Relaxed structures from a DFT study of the intrinsic stacking fault on (111) in a random zinc-blende Ga0.5Al0.5Sb alloy

They can include metastable forms and reference structures, such as a clean host or a free molecule. Learned potentials proposed many of the starting structures, and made any amorphous part.

The alloy (36 Al, 36 Ga and 72 Sb atoms), relaxed in r2SCAN:
144
Lattice="13.0602 -7.5403 0 0 15.0807 0 0 -2.5134 21.3608" pbc="T T T"
Al 10.876 -6.276 0.443
Al 4.361 -2.509 0.437
Ga 8.707 -2.507 0.444
Ga 13.054 -2.505 0.446
Ga 10.876 1.244 0.439
Al 2.179 1.261 0.433
Ga 6.532 1.251 0.431
Ga 4.359 5.025 0.441
Al 8.7 5.027 0.446
Al 13.058 5.029 0.437
Al 2.178 8.791 0.441
Ga 6.536 8.794 0.442
Sb 10.875 -6.284 3.115
Sb 4.351 -2.501 3.112
Sb 8.7 -2.514 3.104
Sb 13.054 -2.51 3.102
Sb 6.529 1.245 3.094
Sb 2.175 1.252 3.105
Sb 10.879 1.25 3.097
Sb 4.368 5.03 3.098
Sb 8.709 5.035 3.117
Sb 2.181 8.805 3.11
Sb 6.54 8.797 3.101
Sb 0 12.582 3.11
Ga 8.703 -5.026 3.989
Al 13.057 -5.03 3.998
Ga 6.528 -1.259 3.994
Ga 10.876 -1.261 3.977
Ga 2.175 -1.249 4.002
Al 4.357 2.509 3.993
Al 8.701 2.51 3.991
Al 13.056 2.517 3.992
Al 2.182 6.284 3.992
Ga 6.535 6.289 3.993
Ga 10.884 6.29 3.999
Al 4.364 10.059 3.999
Sb 8.697 -5.023 6.649
Sb 10.883 -1.26 6.639
Sb 6.517 -1.261 6.655
Sb 2.177 -1.249 6.659
Sb 0.01 2.512 6.668
Sb 4.356 2.51 6.669
Sb 8.692 2.513 6.661
Sb 13.058 2.508 6.662
Sb 2.187 6.27 6.666
Sb 6.525 6.275 6.654
Sb 10.896 6.29 6.657
Sb 4.364 10.044 6.668
Ga 6.53 -3.767 7.542
Al 10.881 -3.771 7.544
Ga 0.008 0.006 7.548
Ga 4.348 0.001 7.542
Al 8.704 -0.007 7.545
Ga 6.523 3.772 7.548
Al 10.877 3.77 7.549
Al 0 7.53 7.55
Ga 4.358 7.53 7.543
Al 8.708 7.54 7.542
Al 2.18 11.31 7.547
Ga 2.183 3.761 7.558
Sb 13.058 -7.536 10.21
Sb 6.544 -3.757 10.204
Sb 10.878 -3.769 10.218
Sb 4.345 0.006 10.202
Sb 8.713 -0.011 10.217
Sb 13.046 -0.008 10.222
Sb 2.169 3.768 10.214
Sb 6.542 3.775 10.207
Sb 10.876 3.761 10.22
Sb 4.357 7.545 10.201
Sb 8.722 7.537 10.215
Sb 2.174 11.314 10.215
Ga 10.89 -6.276 11.102
Al 4.356 -2.508 11.107
Ga 8.713 -2.514 11.113
Ga 13.05 -2.521 11.104
Ga 2.171 1.258 11.093
Al 6.532 1.253 11.101
Ga 10.874 1.251 11.115
Al 4.356 5.03 11.098
Ga 8.714 5.026 11.105
Al 13.053 5.025 11.115
Al 2.172 8.795 11.105
Al 6.54 8.805 11.099
Sb 10.892 -6.273 13.774
Sb 4.355 -2.515 13.796
Sb 8.702 -2.511 13.786
Sb 13.052 -2.517 13.775
Sb 2.193 1.244 13.77
Sb 6.527 1.24 13.786
Sb 10.865 1.256 13.786
Sb 4.359 5.035 13.781
Sb 8.715 5.026 13.777
Sb 2.177 8.81 13.788
Sb 6.531 8.817 13.782
Sb 0 12.556 13.796
Ga 6.532 -3.76 14.693
Ga 10.876 -3.764 14.669
Al 0.007 -0.002 14.679
Ga 4.359 -0.01 14.686
Ga 8.698 -0.007 14.684
Al 13.056 0.005 14.676
Al 2.179 3.763 14.668
Al 6.536 3.759 14.678
Ga 10.882 3.765 14.678
Al 4.358 7.556 14.688
Al 8.71 7.552 14.671
Ga 2.18 11.315 14.694
Sb 10.871 -3.761 17.343
Sb 13.057 -7.546 17.362
Sb 6.53 -3.771 17.364
Sb 4.358 -0.008 17.356
Sb 8.7 -0.009 17.357
Sb 6.532 3.748 17.359
Sb 2.177 3.768 17.352
Sb 10.888 3.774 17.351
Sb 0.014 7.548 17.358
Sb 8.692 7.549 17.355
Sb 4.359 7.553 17.371
Sb 2.182 11.314 17.364
Al 10.873 -6.277 18.248
Ga 4.361 -2.515 18.243
Ga 8.699 -2.515 18.248
Al 13.056 -2.512 18.244
Al 10.886 1.254 18.247
Al 8.702 5.029 18.243
Ga 0.002 12.563 18.24
Ga 6.528 1.237 18.252
Al 2.178 1.254 18.254
Al 4.359 5.024 18.251
Ga 2.184 8.807 18.251
Ga 6.529 8.806 18.261
Sb 10.882 -6.268 20.921
Sb 4.363 -2.508 20.9
Sb 8.704 -2.516 20.909
Sb 13.051 -2.518 20.915
Sb 6.522 1.245 20.912
Sb 10.878 1.244 20.919
Sb 2.175 1.273 20.926
Sb 4.365 5.02 20.92
Sb 8.702 5.028 20.911
Sb 13.056 5.031 20.899
Sb 2.18 8.797 20.909
Sb 6.543 8.792 20.919

The alloy (36 Al, 36 Ga and 72 Sb atoms), relaxed in r2SCAN:
144
Lattice="13.0602 -7.5403 0 0 15.0807 0 2.1767 1.2567 21.3609" pbc="T T T"
Ga 8.707 -2.509 0.444
Ga 13.054 -2.506 0.446
Ga 10.875 1.244 0.439
Al 2.18 1.26 0.434
Ga 6.531 1.25 0.43
Ga 4.359 5.026 0.44
Al 8.7 5.027 0.446
Al 13.058 5.028 0.437
Al 2.178 8.791 0.44
Ga 6.536 8.794 0.442
Al 10.876 8.804 0.442
Al 4.361 12.572 0.438
Sb 8.697 -2.517 3.103
Sb 13.052 -2.513 3.103
Sb 2.173 1.248 3.105
Sb 6.527 1.241 3.094
Sb 10.877 1.247 3.097
Sb 4.366 5.027 3.098
Sb 8.707 5.032 3.117
Sb 13.058 5.038 3.111
Sb 2.179 8.802 3.109
Sb 6.538 8.794 3.101
Sb 10.873 8.793 3.114
Sb 4.349 12.576 3.113
Al 13.056 -5.032 3.997
Ga 6.527 -1.261 3.994
Ga 10.874 -1.263 3.977
Al 4.355 2.507 3.992
Al 8.699 2.508 3.99
Al 13.055 2.515 3.992
Al 2.181 6.282 3.992
Ga 6.533 6.287 3.993
Ga 10.883 6.288 4
Al 4.362 10.056 3.999
Ga 8.702 10.053 3.989
Ga 2.174 13.828 4.003
Sb 10.884 -1.256 6.639
Sb 8.699 10.062 6.65
Sb 13.073 -5.024 6.667
Sb 6.519 -1.257 6.656
Sb 4.357 2.514 6.668
Sb 8.695 2.517 6.66
Sb 13.06 2.512 6.661
Sb 2.189 6.273 6.667
Sb 6.527 6.279 6.653
Sb 10.898 6.293 6.657
Sb 4.365 10.047 6.669
Sb 2.18 13.835 6.66
Al 10.883 -3.768 7.545
Ga 4.35 0.006 7.543
Al 8.705 -0.003 7.546
Al 13.061 -0.008 7.547
Ga 6.525 3.774 7.546
Al 10.879 3.773 7.549
Ga 4.36 7.532 7.544
Al 8.71 7.543 7.543
Ga 13.07 7.55 7.546
Al 2.181 11.313 7.55
Ga 6.531 11.316 7.542
Ga 2.185 3.763 7.559
Sb 10.88 -3.771 10.219
Sb 4.345 0.01 10.203
Sb 8.712 -0.007 10.218
Sb 13.045 -0.009 10.218
Sb 2.17 3.767 10.216
Sb 6.541 3.774 10.204
Sb 10.875 3.759 10.22
Sb 4.356 7.542 10.203
Sb 8.723 7.534 10.216
Sb 13.059 7.545 10.207
Sb 2.171 11.312 10.218
Sb 6.543 11.322 10.202
Ga 8.714 -2.511 11.106
Ga 13.053 -2.518 11.104
Ga 10.877 1.25 11.115
Ga 2.168 1.256 11.097
Al 6.532 1.258 11.107
Al 4.359 5.025 11.101
Ga 8.71 5.021 11.105
Al 13.049 5.03 11.115
Al 2.169 8.79 11.104
Al 6.54 8.801 11.098
Ga 10.892 8.799 11.103
Al 4.355 12.576 11.102
Sb 8.708 -2.498 13.776
Sb 13.068 -2.503 13.775
Sb 2.178 1.245 13.775
Sb 6.528 1.255 13.796
Sb 10.877 1.258 13.787
Sb 4.372 5.017 13.784
Sb 8.704 5.01 13.778
Sb 13.043 5.029 13.797
Sb 2.168 8.794 13.786
Sb 6.532 8.806 13.781
Sb 10.897 8.794 13.775
Sb 4.351 12.582 13.786
Al 10.888 -3.761 14.669
Ga 4.352 0.006 14.689
Ga 8.706 0.005 14.685
Ga 13.049 0.005 14.674
Al 2.185 3.765 14.675
Ga 6.541 3.758 14.688
Ga 10.872 3.763 14.684
Al 4.356 7.537 14.68
Al 8.713 7.531 14.671
Ga 13.066 7.539 14.679
Al 2.172 11.317 14.685
Al 6.533 11.328 14.684
Sb 13.046 0.008 17.346
Sb 10.868 -3.762 17.353
Sb 4.357 0.005 17.36
Sb 8.706 -0.003 17.359
Sb 2.175 3.762 17.36
Sb 6.538 3.762 17.358
Sb 10.875 3.762 17.357
Sb 4.354 7.541 17.36
Sb 8.71 7.519 17.354
Sb 13.068 7.546 17.351
Sb 2.191 11.32 17.364
Sb 6.536 11.325 17.369
Al 13.051 -2.509 18.248
Ga 2.18 1.254 18.243
Ga 6.538 1.255 18.24
Ga 10.873 1.255 18.247
Al 13.061 5.026 18.247
Al 2.17 8.799 18.247
Al 10.879 8.799 18.241
Ga 8.706 -2.505 18.26
Al 4.356 5.024 18.254
Ga 8.706 5.01 18.254
Al 6.54 8.796 18.251
Ga 4.362 12.579 18.252
Sb 8.719 -2.519 20.918
Sb 13.059 -2.498 20.921
Sb 2.173 1.261 20.901
Sb 6.54 1.261 20.898
Sb 10.88 1.254 20.908
Sb 4.351 5.042 20.926
Sb 8.699 5.016 20.914
Sb 13.054 5.015 20.92
Sb 2.167 8.793 20.918
Sb 6.543 8.791 20.92
Sb 10.879 8.799 20.909
Sb 4.358 12.568 20.909

The alloy (36 Al, 36 Ga and 72 Sb atoms), relaxed in r2SCAN:
144
Lattice="13.0602 -7.5403 0 0 15.0807 0 -2.1767 1.2567 21.3604" pbc="T T T"
Al 10.877 -6.277 0.444
Al 4.36 -2.509 0.438
Ga 8.708 -2.508 0.444
Ga 6.532 1.25 0.431
Ga 10.875 1.243 0.439
Al 2.179 1.26 0.433
Ga -0.005 5.035 0.447
Ga 4.359 5.025 0.441
Al 8.7 5.026 0.446
Al 2.178 8.792 0.442
Ga 6.536 8.794 0.442
Al -0.001 12.569 0.437
Sb 4.353 -2.505 3.112
Sb 8.702 -2.518 3.104
Sb 2.177 1.249 3.104
Sb 6.532 1.241 3.093
Sb 10.882 1.246 3.097
Sb -0.004 5.027 3.103
Sb 4.369 5.027 3.098
Sb 8.711 5.032 3.117
Sb 2.183 8.802 3.111
Sb 6.542 8.794 3.101
Sb 10.877 8.793 3.115
Sb 0.002 12.579 3.111
Ga 2.177 -1.252 4.003
Ga 6.529 -1.261 3.994
Ga 10.877 -1.263 3.978
Al -0.002 2.508 3.998
Al 4.359 2.507 3.991
Al 8.702 2.507 3.99
Al 2.184 6.282 3.993
Ga 6.536 6.287 3.993
Ga 10.886 6.288 4
Al -0.003 10.055 3.993
Al 4.366 10.056 4
Ga 8.705 10.053 3.989
Sb 8.695 -5.019 6.65
Sb 10.88 -1.257 6.64
Sb 6.514 -1.258 6.655
Sb 2.176 -1.245 6.659
Sb 0.007 2.517 6.667
Sb 4.354 2.515 6.666
Sb 8.692 2.518 6.66
Sb 2.184 6.274 6.668
Sb 6.523 6.279 6.653
Sb 10.895 6.293 6.657
Sb 4.361 10.046 6.669
Sb -0.005 10.052 6.662
Ga 6.528 -3.765 7.543
Al 10.879 -3.769 7.546
Ga 0.007 0.011 7.546
Ga 4.346 0.007 7.542
Al 8.7 -0.003 7.544
Ga 6.522 3.774 7.545
Al -0.003 7.532 7.549
Ga 4.357 7.531 7.545
Al 8.707 7.542 7.541
Al 2.178 11.313 7.547
Ga 2.182 3.763 7.556
Al 10.875 3.774 7.552
Sb 6.544 -3.762 10.204
Sb 10.88 -3.773 10.221
Sb 0 0.009 10.207
Sb 4.344 0.012 10.202
Sb 8.711 -0.009 10.216
Sb 2.169 3.767 10.212
Sb 6.541 3.777 10.203
Sb 10.875 3.764 10.223
Sb -0.013 7.53 10.22
Sb 4.358 7.539 10.204
Sb 8.723 7.534 10.215
Sb 2.174 11.312 10.213
Ga 10.89 -6.284 11.106
Al 4.356 -2.504 11.099
Ga 8.714 -2.512 11.108
Ga 10.875 1.249 11.109
Ga 2.169 1.261 11.101
Al 6.532 1.26 11.103
Ga -0.005 5.017 11.105
Al 4.356 5.022 11.102
Ga 8.707 5.027 11.11
Al 2.173 8.792 11.103
Al 6.543 8.797 11.102
Al -0.005 12.573 11.112
Sb 4.357 -2.495 13.783
Sb 8.711 -2.501 13.779
Sb 2.177 1.253 13.781
Sb 6.524 1.261 13.791
Sb 10.872 1.253 13.779
Sb 0.017 5.013 13.777
Sb 4.354 5.01 13.787
Sb 8.687 5.027 13.784
Sb 2.183 8.803 13.785
Sb 6.541 8.796 13.786
Sb 10.886 8.784 13.78
Sb -0.001 12.582 13.792
Al 6.533 -3.76 14.679
Al 10.889 -3.774 14.672
Ga 0.003 0.009 14.685
Ga 4.352 0.01 14.688
Ga 8.696 0.006 14.675
Ga 2.185 3.756 14.679
Ga 6.523 3.765 14.689
Al 10.877 3.776 14.676
Al 0.001 7.535 14.669
Al 4.36 7.528 14.682
Ga 8.713 7.534 14.675
Al 2.181 11.326 14.686
Sb 8.694 0.009 17.346
Sb 8.715 7.545 17.349
Sb 6.514 -3.761 17.36
Sb 10.88 -3.777 17.358
Sb 0.005 0.006 17.358
Sb 4.35 -0.001 17.361
Sb 2.182 3.76 17.353
Sb 6.524 3.764 17.36
Sb 10.896 3.779 17.359
Sb -0.001 7.539 17.353
Sb 4.355 7.519 17.362
Sb 2.181 11.323 17.37
Ga 10.888 -6.287 18.24
Al 8.697 -2.508 18.25
Ga 2.183 1.256 18.242
Ga 6.52 1.255 18.246
Al 10.878 1.259 18.245
Al 8.71 5.026 18.249
Al 6.527 8.798 18.243
Ga 0.007 12.579 18.248
Ga 4.35 -2.503 18.262
Al 0.001 5.023 18.251
Ga 4.35 5.007 18.253
Al 2.182 8.794 18.252
Sb 10.879 -6.279 20.899
Sb 4.366 -2.518 20.919
Sb 8.707 -2.498 20.922
Sb 2.186 1.262 20.899
Sb 6.526 1.254 20.907
Sb 10.874 1.253 20.916
Sb -0.002 5.043 20.923
Sb 4.345 5.016 20.913
Sb 8.701 5.015 20.921
Sb 2.187 8.791 20.921
Sb 6.526 8.798 20.911
Sb 0.003 12.568 20.907

The alloy (36 Al, 36 Ga and 72 Sb atoms), relaxed in r2SCAN:
144
Lattice="13.0602 -7.5403 0 0 15.0807 0 2.1767 1.2567 21.361" pbc="T T T"
Ga 10.872 1.242 0.447
Al 2.181 1.262 0.437
Ga 6.53 1.251 0.438
Ga 4.359 5.027 0.446
Al 8.7 5.025 0.449
Al 13.059 5.027 0.437
Al 2.179 8.793 0.444
Al 10.877 8.802 0.444
Al 4.362 12.572 0.437
Ga 8.706 -2.51 0.451
Ga 13.052 -2.506 0.455
Ga 6.538 8.795 0.45
Sb 8.699 -2.518 3.109
Sb 13.054 -2.513 3.11
Sb 2.176 1.25 3.108
Sb 6.528 1.243 3.1
Sb 10.879 1.248 3.104
Sb 4.367 5.028 3.102
Sb 8.71 5.033 3.12
Sb 13.061 5.039 3.111
Sb 2.182 8.805 3.113
Sb 6.541 8.796 3.108
Sb 10.875 8.793 3.117
Sb 4.351 12.577 3.112
Al 13.057 -5.033 4.001
Ga 6.526 -1.261 3.997
Ga 10.874 -1.263 3.982
Al 4.355 2.509 3.997
Al 8.7 2.509 3.995
Al 13.057 2.516 3.995
Al 2.182 6.284 3.996
Ga 6.535 6.287 3.996
Ga 10.885 6.288 4.002
Al 4.364 10.058 4.004
Ga 8.705 10.053 3.994
Ga 2.175 13.829 4.004
Sb 10.879 -1.259 6.644
Sb 13.068 -5.026 6.67
Sb 6.514 -1.26 6.658
Sb 4.353 2.514 6.673
Sb 8.692 2.516 6.665
Sb 13.057 2.51 6.665
Sb 2.184 6.271 6.67
Sb 6.523 6.276 6.656
Sb 10.895 6.291 6.659
Sb 4.362 10.044 6.674
Sb 8.695 10.059 6.655
Sb 2.176 13.833 6.661
Ga 4.347 0.005 7.544
Al 8.7 -0.005 7.547
Ga 4.356 7.53 7.547
Al 8.707 7.539 7.544
Ga 13.068 7.549 7.549
Ga 6.528 11.314 7.548
Al 10.879 -3.771 7.55
Al 13.058 -0.009 7.551
Ga 2.18 3.762 7.563
Ga 6.522 3.773 7.551
Al 10.878 3.772 7.553
Al 2.179 11.312 7.552
Sb 10.879 -3.771 10.225
Sb 4.349 0.013 10.204
Sb 8.714 -0.008 10.219
Sb 13.047 -0.008 10.223
Sb 2.167 3.77 10.22
Sb 6.545 3.779 10.21
Sb 10.881 3.762 10.225
Sb 4.358 7.54 10.206
Sb 8.724 7.534 10.218
Sb 13.062 7.551 10.21
Sb 2.177 11.315 10.221
Sb 6.546 11.322 10.209
Ga 8.715 -2.509 11.109
Ga 13.048 -2.518 11.106
Ga 10.876 1.249 11.111
Ga 2.174 1.26 11.095
Al 6.535 1.26 11.103
Al 4.357 5.023 11.1
Ga 8.718 5.024 11.106
Al 13.057 5.035 11.112
Al 2.173 8.793 11.1
Al 6.541 8.799 11.096
Ga 10.891 8.797 11.102
Al 4.359 12.579 11.102
Sb 8.699 -2.504 13.766
Sb 13.045 -2.512 13.764
Sb 2.189 1.254 13.758
Sb 6.531 1.259 13.778
Sb 10.871 1.253 13.768
Sb 4.355 5.012 13.772
Sb 8.715 5.015 13.765
Sb 13.067 5.038 13.781
Sb 2.178 8.799 13.769
Sb 6.527 8.798 13.767
Sb 10.885 8.783 13.761
Sb 4.359 12.584 13.775
Al 13.063 -5.034 14.654
Ga 10.869 -1.252 14.653
Ga 6.533 -1.246 14.669
Ga 4.356 2.501 14.664
Ga 8.705 2.509 14.663
Al 13.052 2.513 14.665
Al 2.172 6.279 14.659
Al 6.536 6.276 14.665
Ga 10.882 6.276 14.656
Al 4.353 10.065 14.67
Al 8.709 10.056 14.656
Ga 2.185 13.835 14.664
Sb 13.073 -5.035 17.338
Sb 6.537 -1.254 17.342
Sb 10.874 -1.253 17.332
Sb 4.358 2.505 17.337
Sb 8.705 2.512 17.338
Sb 13.043 2.502 17.346
Sb 2.179 6.283 17.34
Sb 6.543 6.281 17.346
Sb 10.871 6.279 17.331
Sb 8.711 10.074 17.339
Sb 2.182 13.826 17.336
Sb 4.352 10.066 17.351
Ga 8.709 -2.502 18.241
Al 13.058 -2.513 18.238
Ga 2.189 1.251 18.23
Ga 6.535 1.255 18.226
Ga 10.867 1.25 18.241
Al 4.36 5.025 18.242
Ga 8.708 5.016 18.241
Al 13.054 5.022 18.234
Al 2.17 8.799 18.243
Al 6.54 8.805 18.243
Al 10.883 8.798 18.231
Ga 4.36 12.582 18.232
Sb 8.721 -2.52 20.915
Sb 13.059 -2.499 20.923
Sb 2.175 1.261 20.9
Sb 6.54 1.264 20.898
Sb 10.876 1.252 20.914
Sb 4.349 5.046 20.927
Sb 8.698 5.016 20.914
Sb 13.055 5.012 20.919
Sb 2.166 8.793 20.924
Sb 6.545 8.794 20.924
Sb 10.877 8.797 20.912
Sb 4.359 12.568 20.904

The alloy (36 Al, 36 Ga and 72 Sb atoms), relaxed in r2SCAN:
144
Lattice="13.0602 -7.5403 0 0 15.0807 0 -2.1767 1.2567 21.361" pbc="T T T"
Al 10.878 -6.276 0.445
Al 4.36 -2.511 0.439
Ga 8.707 -2.508 0.447
Ga 10.873 1.241 0.447
Al 2.18 1.262 0.437
Ga 6.531 1.251 0.44
Ga 4.357 5.026 0.447
Al 8.7 5.026 0.449
Al 2.175 8.791 0.44
Al -0.001 12.566 0.438
Ga -0.009 5.036 0.455
Ga 6.536 8.796 0.452
Sb 4.351 -2.504 3.113
Sb 8.699 -2.518 3.107
Sb 6.529 1.242 3.101
Sb 10.879 1.247 3.104
Sb 2.175 1.251 3.108
Sb -0.007 5.029 3.11
Sb 4.366 5.029 3.103
Sb 8.71 5.032 3.119
Sb 2.18 8.804 3.111
Sb 6.54 8.796 3.108
Sb 10.876 8.794 3.117
Sb 0.001 12.579 3.111
Ga 8.705 -5.027 3.994
Ga 2.176 -1.251 4.004
Ga 6.527 -1.262 3.996
Ga 10.874 -1.263 3.983
Al -0.003 2.509 4.002
Al 4.356 2.509 3.997
Al 8.701 2.509 3.995
Al 2.182 6.285 3.996
Ga 6.536 6.287 3.995
Ga 10.886 6.288 4.002
Al -0.003 10.056 3.995
Al 4.363 10.057 4.003
Sb 10.883 -1.26 6.644
Sb 8.699 -5.022 6.654
Sb 6.518 -1.26 6.657
Sb 2.18 -1.247 6.661
Sb 0.011 2.514 6.671
Sb 4.358 2.514 6.672
Sb 8.696 2.516 6.665
Sb 2.188 6.271 6.67
Sb 6.527 6.276 6.656
Sb 10.899 6.291 6.659
Sb 4.365 10.044 6.673
Sb 0.001 10.05 6.665
Ga 6.531 -3.767 7.547
Ga 0.011 0.009 7.549
Ga 4.35 0.005 7.543
Al 8.703 -0.005 7.548
Ga 4.359 7.529 7.547
Al 8.71 7.539 7.544
Al 10.881 -3.771 7.551
Ga 2.183 3.762 7.562
Ga 6.526 3.773 7.551
Al 10.88 3.772 7.553
Al 0 7.531 7.551
Al 2.182 11.312 7.552
Sb 6.542 -3.758 10.209
Sb 10.875 -3.771 10.227
Sb -0.001 0.011 10.21
Sb 4.343 0.013 10.202
Sb 8.71 -0.008 10.22
Sb 2.164 3.769 10.219
Sb 6.542 3.78 10.21
Sb 10.877 3.763 10.226
Sb -0.017 7.532 10.223
Sb 4.354 7.541 10.206
Sb 8.72 7.534 10.217
Sb 2.172 11.314 10.22
Ga 10.888 -6.283 11.1
Al 4.355 -2.501 11.1
Ga 8.71 -2.509 11.112
Ga 10.873 1.25 11.111
Ga 2.171 1.26 11.097
Al 6.531 1.261 11.1
Ga -0.013 5.022 11.106
Al 4.353 5.023 11.098
Ga 8.715 5.025 11.109
Al 2.169 8.792 11.101
Al 6.538 8.8 11.096
Al -0.007 12.576 11.111
Sb 4.357 -2.496 13.772
Sb 8.697 -2.505 13.769
Sb 2.189 1.254 13.762
Sb 6.528 1.26 13.775
Sb 10.874 1.255 13.768
Sb -0.01 5.026 13.764
Sb 4.354 5.011 13.77
Sb 8.717 5.019 13.769
Sb 2.178 8.798 13.77
Sb 6.528 8.798 13.767
Sb 10.887 8.783 13.759
Sb 0.008 12.58 13.78
Ga 10.874 -1.255 14.644
Al 8.712 -5.03 14.658
Ga 2.184 -1.247 14.667
Ga 6.528 -1.244 14.667
Al 0.002 2.504 14.658
Ga 4.356 2.504 14.666
Ga 8.702 2.508 14.657
Al 2.176 6.278 14.664
Al 6.531 6.276 14.665
Ga 10.888 6.28 14.659
Al -0.004 10.058 14.667
Al 4.354 10.067 14.666
Sb 8.721 -5.034 17.341
Sb 2.182 -1.252 17.342
Sb 6.522 -1.252 17.34
Sb 10.888 -1.258 17.321
Sb 0.007 2.502 17.344
Sb 4.35 2.51 17.341
Sb 8.692 2.506 17.33
Sb 2.186 6.28 17.346
Sb 6.518 6.278 17.346
Sb 10.886 6.284 17.334
Sb -0.002 10.064 17.348
Sb 4.358 10.074 17.346
Ga 10.895 -6.291 18.233
Ga 4.354 -2.5 18.243
Al 8.71 -2.51 18.234
Ga 2.184 1.253 18.235
Ga 6.52 1.255 18.234
Al 10.874 1.255 18.231
Al 0.003 5.024 18.24
Ga 4.351 5.014 18.245
Al 8.702 5.02 18.236
Al 2.185 8.804 18.243
Al 6.531 8.801 18.238
Ga 0.005 12.58 18.228
Sb 10.881 -6.281 20.903
Sb 4.367 -2.519 20.917
Sb 8.707 -2.497 20.92
Sb 2.188 1.262 20.903
Sb 6.524 1.254 20.91
Sb 10.87 1.251 20.916
Sb -0.007 5.047 20.925
Sb 4.343 5.016 20.917
Sb 8.702 5.009 20.921
Sb 2.19 8.792 20.924
Sb 6.523 8.8 20.916
Sb 0.004 12.567 20.901

The alloy (36 Al, 36 Ga and 72 Sb atoms), relaxed in r2SCAN:
144
Lattice="13.0602 -7.5403 0 0 15.0807 0 0 -2.5134 21.3611" pbc="T T T"
Al 10.876 -6.279 0.445
Al 4.361 -2.508 0.441
Ga 8.709 -2.509 0.449
Al 2.178 1.262 0.436
Ga 6.531 1.253 0.437
Ga 4.359 5.026 0.446
Al 8.698 5.025 0.447
Al 13.056 5.027 0.435
Al 2.178 8.789 0.443
Ga 13.054 -2.505 0.454
Ga 10.874 1.241 0.45
Ga 6.537 8.792 0.451
Sb 10.875 -6.288 3.117
Sb 4.351 -2.503 3.115
Sb 8.7 -2.517 3.109
Sb 13.054 -2.512 3.108
Sb 6.529 1.244 3.099
Sb 10.879 1.247 3.106
Sb 2.174 1.25 3.107
Sb 4.367 5.028 3.102
Sb 8.709 5.032 3.118
Sb 2.182 8.802 3.113
Sb 6.54 8.794 3.108
Sb 0 12.58 3.11
Ga 8.705 -5.027 3.993
Al 13.056 -5.031 4.001
Ga 2.174 -1.251 4.004
Ga 6.527 -1.26 3.997
Ga 10.875 -1.263 3.983
Al 4.356 2.509 3.996
Al 8.7 2.51 3.995
Al 13.058 2.517 3.995
Al 2.182 6.283 3.997
Ga 6.535 6.287 3.997
Ga 10.884 6.288 4.002
Al 4.364 10.058 4.003
Sb 10.881 -1.256 6.645
Sb 8.696 -5.018 6.654
Sb 6.516 -1.256 6.658
Sb 2.178 -1.244 6.661
Sb 0.009 2.518 6.67
Sb 4.355 2.517 6.672
Sb 8.693 2.52 6.664
Sb 2.186 6.274 6.671
Sb 6.525 6.279 6.657
Sb 10.897 6.294 6.659
Sb 4.364 10.047 6.673
Sb 0 10.054 6.665
Ga 6.529 -3.764 7.547
Ga 0.009 0.011 7.549
Ga 4.348 0.007 7.544
Al 8.703 -0.002 7.548
Ga 4.358 7.532 7.547
Al 8.708 7.542 7.544
Al 10.88 -3.769 7.551
Ga 2.182 3.764 7.563
Ga 6.524 3.775 7.552
Al 10.879 3.774 7.553
Al -0.001 7.534 7.551
Al 2.181 11.315 7.552
Sb 6.544 -3.761 10.208
Sb 10.877 -3.775 10.226
Sb -0.001 0.007 10.21
Sb 4.345 0.008 10.203
Sb 8.713 -0.011 10.22
Sb 13.045 -0.011 10.223
Sb 2.166 3.766 10.219
Sb 6.543 3.775 10.211
Sb 10.879 3.759 10.226
Sb 4.356 7.537 10.205
Sb 8.722 7.53 10.217
Sb 2.175 11.311 10.22
Ga 10.888 -6.286 11.102
Al 4.357 -2.505 11.103
Ga 8.713 -2.513 11.11
Ga 13.048 -2.52 11.105
Ga 10.875 1.247 11.113
Ga 2.172 1.257 11.096
Al 6.533 1.257 11.099
Al 4.354 5.021 11.101
Ga 8.716 5.022 11.108
Al 13.055 5.032 11.11
Al 2.172 8.79 11.1
Al 6.54 8.797 11.093
Sb 10.883 -6.296 13.761
Sb 4.359 -2.499 13.777
Sb 8.698 -2.506 13.768
Sb 13.048 -2.51 13.763
Sb 2.189 1.253 13.76
Sb 6.531 1.258 13.773
Sb 10.874 1.254 13.77
Sb 4.354 5.014 13.772
Sb 8.716 5.017 13.767
Sb 2.179 8.8 13.77
Sb 6.527 8.801 13.764
Sb 0.008 12.578 13.778
Ga 10.87 -1.256 14.65
Al 8.705 -5.027 14.662
Ga 2.184 -1.249 14.665
Ga 6.532 -1.246 14.669
Al 0.002 2.508 14.651
Ga 4.359 2.503 14.661
Ga 8.703 2.507 14.658
Al 13.058 2.516 14.667
Al 2.172 6.282 14.665
Al 6.534 6.282 14.662
Ga 10.888 6.278 14.655
Al 4.355 10.062 14.672
Sb 8.697 -5.022 17.348
Sb 2.184 -1.264 17.338
Sb 6.53 -1.259 17.342
Sb 10.868 -1.266 17.327
Sb 0.005 2.511 17.334
Sb 4.363 2.511 17.333
Sb 8.696 2.508 17.331
Sb 2.174 6.296 17.347
Sb 6.534 6.305 17.342
Sb 10.893 6.28 17.329
Sb 0.004 10.053 17.349
Sb 4.358 10.056 17.356
Al 10.884 -6.282 18.239
Ga 4.359 -2.514 18.233
Ga 8.698 -2.513 18.24
Al 13.051 -2.513 18.235
Ga 6.528 1.248 18.233
Al 10.875 1.248 18.236
Al 2.184 1.255 18.239
Al 4.362 5.033 18.236
Al 8.706 5.028 18.228
Ga 2.182 8.808 18.244
Ga 0.008 12.566 18.224
Ga 6.531 8.808 18.255
Sb 10.885 -6.271 20.924
Sb 4.363 -2.506 20.902
Sb 8.702 -2.516 20.914
Sb 13.048 -2.518 20.919
Sb 6.52 1.247 20.91
Sb 10.875 1.238 20.92
Sb 2.174 1.276 20.925
Sb 4.367 5.021 20.92
Sb 8.7 5.027 20.909
Sb 13.057 5.032 20.897
Sb 2.181 8.795 20.912
Sb 6.544 8.79 20.924
